Relaxed structures from a DFT study of Ga on Rh's site in Rh (Fm-3m)

They can include metastable forms and reference structures, such as a clean host or a free molecule. Learned potentials proposed many of the starting structures, and made any amorphous part.

A periodic cell (GaRh107), relaxed in PBEsol:
108
Lattice="0 0 11.3391 11.3391 0 0 0 11.3391 0" pbc="T T T"
Rh 1.888 0.004 1.886
Rh 5.668 0.004 1.886
Rh 9.447 0.004 1.887
Rh 3.779 1.895 1.887
Rh 7.556 1.892 1.885
Rh 11.337 1.895 1.888
Rh 1.888 3.784 1.888
Rh 5.666 3.782 1.888
Rh 9.448 3.782 1.888
Rh 3.777 5.672 1.888
Rh 7.557 5.673 1.886
Rh 11.337 5.673 1.889
Rh 1.888 7.562 1.888
Rh 5.667 7.563 1.887
Rh 9.448 7.564 1.887
Rh 3.777 9.451 1.887
Rh 7.557 9.452 1.887
Rh 11.336 9.451 1.888
Rh 0.005 0.003 3.784
Rh 3.77 0.004 3.783
Rh 7.556 0.004 3.773
Rh 1.887 1.895 3.777
Rh 5.666 1.895 3.775
Rh 9.448 1.895 3.775
Rh 3.776 3.783 3.776
Rh 7.558 3.791 3.784
Rh 11.336 3.783 3.776
Rh 1.887 5.673 3.777
Rh 5.665 5.673 3.777
Rh 9.449 5.673 3.776
Rh 3.777 7.563 3.776
Rh 7.557 7.555 3.785
Rh 11.337 7.564 3.776
Rh 1.888 9.451 3.776
Rh 5.666 9.45 3.774
Rh 9.448 9.451 3.775
Rh 1.888 0.003 5.665
Rh 5.667 0.003 5.666
Rh 9.447 0.004 5.666
Rh 3.777 1.896 5.666
Rh 7.557 1.892 5.667
Rh 11.337 1.896 5.666
Rh 1.887 3.784 5.666
Rh 5.665 3.783 5.666
Rh 9.449 3.783 5.666
Rh 3.777 5.673 5.666
Rh 7.557 5.673 5.665
Rh 11.336 5.673 5.666
Rh 1.887 7.562 5.666
Rh 5.665 7.563 5.666
Rh 9.449 7.563 5.666
Rh 3.777 9.45 5.666
Rh 7.557 9.454 5.666
Rh 11.337 9.451 5.666
Rh 0.006 0.004 7.548
Rh 3.769 0.004 7.548
Rh 7.557 3.791 7.548
Rh 7.557 7.554 7.548
Rh 7.557 0.003 7.558
Rh 1.888 1.895 7.555
Rh 5.666 1.895 7.557
Rh 9.448 1.895 7.556
Rh 3.777 3.783 7.556
Rh 11.337 3.783 7.556
Rh 1.887 5.673 7.555
Rh 5.665 5.673 7.555
Rh 9.449 5.673 7.556
Rh 3.777 7.563 7.555
Rh 11.338 7.563 7.556
Rh 1.888 9.451 7.555
Rh 5.666 9.451 7.557
Rh 9.448 9.451 7.556
Rh 1.888 0.003 9.447
Rh 5.666 0.003 9.446
Rh 9.449 0.003 9.444
Rh 3.778 1.895 9.444
Rh 7.557 1.894 9.446
Rh 11.336 1.895 9.444
Rh 1.888 3.783 9.444
Rh 5.666 3.782 9.444
Rh 9.448 3.782 9.444
Rh 3.777 5.673 9.443
Rh 7.558 5.673 9.447
Rh 11.336 5.673 9.443
Rh 1.888 7.562 9.444
Rh 5.667 7.564 9.444
Rh 9.449 7.564 9.444
Rh 3.778 9.451 9.444
Rh 7.558 9.45 9.445
Rh 11.336 9.451 9.444
Rh 3.781 0.003 11.336
Ga 7.56 0.001 11.332
Rh 11.333 0.003 11.335
Rh 1.888 1.892 11.335
Rh 5.668 1.893 11.336
Rh 9.447 1.894 11.336
Rh 0.006 3.791 11.335
Rh 3.77 3.791 11.336
Rh 7.557 3.781 11.335
Rh 1.888 5.673 11.335
Rh 5.667 5.672 11.335
Rh 9.447 5.673 11.336
Rh 0.006 7.555 11.335
Rh 3.77 7.555 11.336
Rh 7.557 7.565 11.335
Rh 1.888 9.454 11.336
Rh 5.668 9.451 11.336
Rh 9.449 9.451 11.336
